Relaxed surfaces of InSb3O6 (P21/c)

Miller indices refer to the conventional cell with roughly a = 23.2 Å, b = 5.1 Å, c = 5.4 Å, beta = 90.6°. A slab's termination, or an adsorbate's site, needn't be the most stable one. Unless it was free, the lattice is the bulk crystal's, which may come from another functional.

A (100) slab (4 In, 24 O and 12 Sb atoms), relaxed in r2SCAN+rVV10 with the first 22 atoms held:
40
Lattice="5.0839 0 0 0 5.408 0 0 0 36.1444" pbc="T T F"
O 3.817 2.452 12.371
O 3.808 5.156 12.371
In 0.289 1.1 12.898
In 2.253 3.804 12.898
O 1.346 2.446 14.288
O 1.196 5.15 14.288
Sb 2.3 0.596 15.783
Sb 0.242 3.3 15.783
O 0.768 1.529 16.644
O 1.773 4.233 16.644
O 3.312 0.383 18.055
O 4.313 3.087 18.055
Sb 4.849 1.327 18.912
Sb 2.777 4.031 18.912
O 3.809 2.194 20.425
O 3.817 4.898 20.425
Sb 2.778 1.336 21.946
Sb 4.848 4.04 21.946
O 4.315 0.392 22.797
O 3.31 3.096 22.797
O 1.774 1.545 24.233
O 0.768 4.249 24.233
O 3.257 0.782 7.145
O 4.369 3.486 7.145
Sb 4.781 1.725 7.938
Sb 2.845 4.429 7.938
O 3.803 2.415 9.538
O 3.823 5.119 9.538
In 2.833 1.088 10.917
In 4.793 3.792 10.917
O 1.276 2.444 11.443
O 1.266 5.148 11.443
Sb 0.252 0.601 25.094
Sb 2.29 3.305 25.094
O 1.163 2.439 26.557
O 1.379 5.143 26.557
Sb 2.26 0.411 28.202
Sb 0.282 3.115 28.202
O 0.719 1.359 28.97
O 1.823 4.063 28.97

A (100) slab (4 In, 24 O and 12 Sb atoms), relaxed in r2SCAN+rVV10:
40
Lattice="5.0839 0 0 0 5.408 0 0 0 36.1193" pbc="T T F"
O 1.824 1.573 7.203
O 0.718 4.277 7.203
Sb 0.271 0.628 7.953
Sb 2.271 3.332 7.953
O 1.427 2.695 9.626
O 1.115 5.399 9.626
Sb 2.295 0.847 11.063
Sb 0.247 3.551 11.063
O 0.813 1.819 11.956
O 1.729 4.523 11.956
O 3.322 0.651 13.312
O 4.304 3.355 13.312
Sb 4.844 1.59 14.187
Sb 2.782 4.294 14.187
O 3.733 2.451 15.677
O 3.892 5.155 15.677
In 2.83 1.093 17.068
In 4.796 3.797 17.068
O 1.266 2.445 17.597
O 1.276 5.149 17.597
O 3.818 2.451 18.522
O 3.808 5.155 18.522
In 0.288 1.1 19.051
In 2.254 3.804 19.051
O 1.35 2.446 20.442
O 1.192 5.15 20.442
Sb 2.302 0.603 21.933
Sb 0.24 3.307 21.933
O 0.78 1.542 22.807
O 1.762 4.246 22.807
O 3.355 0.374 24.164
O 4.271 3.078 24.164
Sb 4.837 1.345 25.056
Sb 2.789 4.049 25.056
O 3.657 2.201 26.493
O 3.969 4.905 26.493
Sb 2.813 1.565 28.166
Sb 4.813 4.269 28.166
O 4.366 0.62 28.917
O 3.26 3.324 28.917

A (210) slab (12 In, 72 O and 36 Sb atoms), relaxed in r2SCAN+rVV10:
120
Lattice="5.408 0 0 -0.2557 25.3441 0 0 0 26.9867" pbc="T T F"
In 1.389 0.655 7.345
O 2.48 24.482 7.317
Sb 4.295 7.344 7.426
O -0.212 24.457 7.352
O 0.58 6.292 7.546
Sb 0.803 13.956 7.652
Sb 4.329 20.503 7.657
O 4.511 12.929 7.794
O 0.639 19.491 7.854
Sb 3.533 3.539 8.255
O 0.011 1.806 8.402
O 3.366 5.927 8.481
Sb 1.59 10.114 8.548
In 1.128 23.287 8.545
O 2.757 1.673 8.639
O 1.735 12.58 8.747
In 3.831 25.284 8.75
O 2.445 8.275 8.792
O 5.124 8.45 8.83
Sb 3.542 16.761 8.751
O 3.413 19.227 8.876
O 2.436 21.612 8.934
O 2.677 14.938 9.04
O 0.001 15.108 9.036
O 5.119 21.681 9.037
O 1.776 4.062 9.149
Sb 1.569 6.461 9.233
O 3.324 10.685 9.453
Sb 3.527 13.124 9.481
Sb 1.593 19.811 9.534
O 1.814 17.36 9.658
O 4.471 3.634 9.994
Sb 0.809 2.642 10.132
O 2.45 24.227 10.078
O 5.156 24.251 10.089
O 0.672 10.254 10.32
Sb 4.303 9.319 10.496
O 4.464 16.918 10.522
In 3.783 22.548 10.458
Sb 0.838 15.981 10.69
In 1.091 24.08 11.726
Sb 4.307 5.322 11.826
O 0.649 4.273 11.95
Sb 0.844 11.985 12.045
O 2.438 22.374 12.117
O 5.141 22.361 12.121
O 4.485 10.978 12.192
Sb 4.268 18.638 12.254
O 0.645 17.628 12.405
Sb 3.586 1.367 12.829
O 3.379 3.891 12.855
Sb 1.614 8.053 13.04
O 1.794 10.592 13.099
O 5.143 25.002 13.134
Sb 3.531 14.808 13.295
O 3.346 17.243 13.342
O 2.448 24.931 13.272
O 2.475 6.248 13.352
O 5.192 6.298 13.366
In 1.092 21.28 13.376
O 1.806 1.983 13.644
O -0.04 12.928 13.621
O 2.677 12.977 13.635
In 3.805 23.289 13.611
Sb 1.621 4.418 13.692
O 2.449 19.639 13.715
O 3.358 8.634 13.887
Sb 3.538 11.173 13.947
O 5.162 19.567 13.853
O 1.773 15.335 14.131
Sb 1.566 17.858 14.157
O 4.508 1.597 14.582
Sb 0.884 0.588 14.732
O 0.667 8.247 14.794
Sb 4.309 7.24 14.942
O 2.459 22.196 14.87
O 5.164 22.209 14.866
O 4.504 14.952 15.037
Sb 0.845 13.903 15.16
In 3.805 20.49 15.261
Sb 4.315 3.244 16.297
O 0.688 2.308 16.465
Sb 0.849 9.907 16.491
In 1.114 22.022 16.528
O 4.48 8.971 16.667
Sb 4.343 16.583 16.854
O 2.446 20.343 16.908
O 5.148 20.318 16.898
O 0.681 15.591 16.993
O 3.338 1.866 17.329
Sb 1.625 6.102 17.505
O 1.829 8.54 17.534
Sb 3.303 24.758 17.453
Sb 3.583 12.764 17.754
O 3.376 15.163 17.837
O 2.475 4.287 17.947
O 5.151 4.117 17.951
O -0.223 22.889 17.95
O 1.739 -0.002 18.11
O 2.46 22.957 18.053
Sb 1.611 2.464 18.235
O 3.417 6.645 18.239
O 0.028 10.775 18.156
O 2.708 10.95 18.195
In 1.066 19.286 18.237
O 2.396 17.552 18.348
Sb 3.562 9.112 18.439
In 3.769 21.282 18.441
O 1.786 13.298 18.506
O 5.141 17.419 18.585
Sb 1.619 15.687 18.732
O 4.258 25.079 19.132
O 0.641 6.297 19.193
Sb 4.349 5.269 19.335
Sb 0.567 24.066 19.33
O 4.573 12.933 19.441
Sb 0.858 11.882 19.561
In 3.763 18.57 19.642
O 5.109 20.113 19.634
O 2.416 20.088 19.669

A (010) slab (12 In, 72 O and 36 Sb atoms), relaxed in r2SCAN+rVV10:
120
Lattice="5.408 0 0 -0.2557 23.2151 0 0 0 29.1211" pbc="T T F"
Sb 4.341 19.173 7.32
Sb 4.307 7.083 7.464
Sb 1.571 10.029 7.487
In 1.128 22.175 7.471
O 0.636 18.305 7.893
O 0.034 0.371 8.032
O 0.57 6.151 8.022
O 2.447 20.661 8.03
O 2.716 0.401 8.055
O 3.234 10.978 8.063
O 5.089 8.722 8.247
O 5.07 20.799 8.165
O 2.386 8.413 8.279
O 3.421 18.422 8.892
O 3.402 6.234 9.023
O 0.647 10.895 9.038
In 3.796 22.319 9.039
Sb 1.619 19.171 9.349
Sb 1.579 6.921 9.509
Sb 4.245 10.151 9.513
In 1.355 1.013 9.618
Sb 3.601 3.907 9.723
Sb 0.827 13.143 9.817
Sb 3.583 16.137 9.815
O 1.801 4.761 10.312
O 1.811 17.066 10.326
O 4.455 12.321 10.384
O 0.004 2.371 10.602
O 2.439 22.766 10.659
O 5.142 22.764 10.673
O 2.697 2.377 10.757
O -0.036 14.688 10.857
O 2.668 14.722 10.93
O 4.508 4.682 11.317
O 4.513 17.069 11.301
O 1.767 12.326 11.363
In 4.051 0.97 11.672
Sb 0.87 3.794 11.784
Sb 3.506 13.162 11.935
Sb 0.85 16.208 11.872
In 1.092 22.257 12.238
Sb 4.33 6.973 12.337
Sb 1.595 9.965 12.342
Sb 4.294 19.376 12.256
O 0.659 18.515 12.787
O 0.669 6.105 12.879
O 3.345 10.871 12.863
O 2.45 20.869 13.183
O 0 0.474 13.257
O 2.705 0.47 13.27
O 5.182 8.52 13.346
O 5.159 20.872 13.343
O 2.477 8.48 13.384
O 0.659 10.881 13.846
O 3.363 18.526 13.798
O 3.387 6.108 13.87
Sb 1.581 19.398 14.308
In 3.798 22.252 14.27
Sb 1.624 6.934 14.415
Sb 4.31 10.034 14.391
Sb 0.843 13.181 14.73
Sb 3.529 16.281 14.706
Sb 3.571 3.818 14.813
In 1.354 0.963 14.851
O 1.789 4.689 15.323
O 4.493 12.334 15.275
O 1.765 17.107 15.251
O 2.675 14.735 15.737
O -0.006 2.343 15.778
O -0.03 14.695 15.775
O 2.702 2.346 15.938
O 2.447 22.745 15.851
O 5.152 22.741 15.864
O 4.483 17.11 16.242
O 4.493 4.7 16.335
O 1.808 12.344 16.258
Sb 3.558 13.25 16.779
Sb 0.823 16.242 16.784
In 4.06 0.958 16.883
Sb 0.858 3.839 16.865
Sb 4.302 7.007 17.25
Sb 1.647 10.053 17.186
Sb 4.283 19.421 17.337
In 1.101 22.245 17.449
O 0.639 6.146 17.82
O 3.386 10.889 17.758
O 0.644 18.533 17.804
O 2.484 8.493 18.191
O 5.188 8.527 18.265
O 0.01 0.451 18.448
O 2.455 20.838 18.364
O 2.714 0.449 18.462
O 5.148 20.845 18.519
O 0.697 10.894 18.737
O 3.342 6.149 18.795
O 3.351 18.454 18.809
Sb 1.569 7.078 19.306
Sb 4.325 10.072 19.304
Sb 1.552 19.308 19.399
In 3.797 22.202 19.503
Sb 0.907 13.064 19.608
Sb 3.574 16.294 19.612
Sb 3.534 4.044 19.772
In 1.356 0.896 20.082
O 4.506 12.32 20.083
O 1.751 16.981 20.098
O 1.731 4.793 20.229
O 2.766 14.802 20.842
O 0.064 14.493 20.874
O 0.082 2.416 20.956
O 2.706 2.554 21.091
O 1.918 12.237 21.058
O 4.582 17.065 21.099
O 2.436 22.814 21.066
O 5.119 22.844 21.089
O 4.517 4.91 21.228
Sb 3.581 13.186 21.634
In 4.024 1.04 21.65
Sb 0.846 16.132 21.657
Sb 0.811 4.042 21.801

A (110) slab (12 In, 72 O and 36 Sb atoms), relaxed in r2SCAN+rVV10 with the first 62 atoms held:
120
Lattice="5.408 0 0 -0.2557 23.7653 0 0 0 30.662" pbc="T T F"
Sb 1.591 9.212 11.537
Sb 3.561 12.378 11.748
O 4.514 16.293 12.058
In 1.1 23.584 12.136
O 3.343 5.083 12.205
O 2.449 7.506 12.219
O 5.153 7.504 12.227
O 3.351 9.929 12.239
Sb 0.866 15.342 12.397
Sb 3.556 2.647 12.708
O 2.445 21.954 12.78
O 5.149 21.952 12.789
Sb 1.582 5.805 12.911
O 0.647 9.714 13.221
O -0.002 0.982 13.319
O 1.784 3.375 13.406
O 2.702 0.95 13.467
Sb 4.301 18.296 13.533
Sb 4.295 8.769 13.56
O 0.664 17.342 13.863
In 3.804 23.164 14.055
In 1.093 21.104 14.195
O 4.488 3.16 14.388
Sb 0.852 2.207 14.718
Sb 0.857 11.733 14.691
O 3.368 17.127 14.844
O 2.45 19.553 14.784
O 5.154 19.52 14.931
O 4.505 10.788 15.03
Sb 3.57 14.697 15.34
Sb 1.597 17.856 15.543
O 2.452 22.314 15.471
O 5.156 22.316 15.462
Sb 4.286 5.161 15.854
O 1.801 10.573 16.011
O -0.001 12.998 16.024
O 2.703 12.997 16.032
O 1.81 15.42 16.046
In 3.797 20.684 16.115
O 0.639 4.209 16.193
Sb 1.591 8.125 16.503
Sb 3.561 11.29 16.714
O 4.514 15.206 17.024
In 1.1 22.496 17.102
O 3.343 3.995 17.171
O 2.449 6.418 17.185
O 5.153 6.417 17.193
O 3.351 8.842 17.206
Sb 0.866 14.254 17.363
Sb 3.556 1.56 17.674
O 2.445 20.866 17.746
O 5.149 20.864 17.755
Sb 1.582 4.718 17.877
O 0.647 8.627 18.187
O 5.15 23.66 18.286
O 1.784 2.288 18.373
O 2.446 23.628 18.433
Sb 4.295 7.682 18.526
Sb 4.301 17.208 18.499
O 0.664 16.255 18.829
In 3.804 22.076 19.022
In 1.093 20.017 19.162
In 1.349 0.858 7.42
O -0.236 23.104 7.726
O 2.451 23.138 7.701
Sb 3.524 3.829 7.871
O 0.024 2.236 8.255
O 2.803 2.071 8.392
O 1.823 4.565 8.61
Sb 4.335 19.349 8.695
In 4.087 0.411 8.952
O 0.643 18.375 9.046
In 1.13 22.206 9.142
O 4.444 4.233 9.565
Sb 0.844 3.404 9.848
Sb 0.83 12.795 9.802
O 2.454 20.628 9.791
O 5.129 20.709 9.896
O 4.525 11.841 10.121
O 3.413 18.251 10.074
Sb 3.563 15.831 10.367
O -0.233 23.441 10.46
O 2.462 23.422 10.463
Sb 1.602 18.939 10.658
Sb 4.258 6.274 10.895
O 0.032 14.192 10.944
O 2.706 14.077 11.002
In 3.792 21.825 11.13
O 0.63 5.289 11.227
O 1.765 11.681 11.159
O 1.831 16.545 11.155
O 4.492 2.086 19.347
Sb 0.837 10.608 19.532
Sb 0.879 1.103 19.694
O 3.37 15.967 19.729
O 2.443 18.384 19.685
O 4.47 9.727 19.887
O 5.156 18.342 20.001
Sb 3.576 13.633 20.15
O 5.156 21.167 20.412
Sb 1.615 16.675 20.501
O 2.42 21.129 20.457
Sb 4.29 4.01 20.639
O 1.814 9.459 20.817
O 1.772 14.312 20.767
In 3.79 19.702 20.795
O 0.693 3.211 20.961
O 0.022 11.777 20.996
O 2.693 11.955 20.976
Sb 1.585 7.126 21.3
Sb 3.553 10.206 21.598
O 4.56 14.163 21.766
O 3.283 2.923 21.911
O 3.388 7.767 21.901
Sb 0.847 13.169 22.117
O 5.11 5.198 22.156
O 2.399 5.473 22.244
Sb 1.61 3.705 22.659
O 0.573 7.671 22.879
Sb 4.315 6.633 23.256
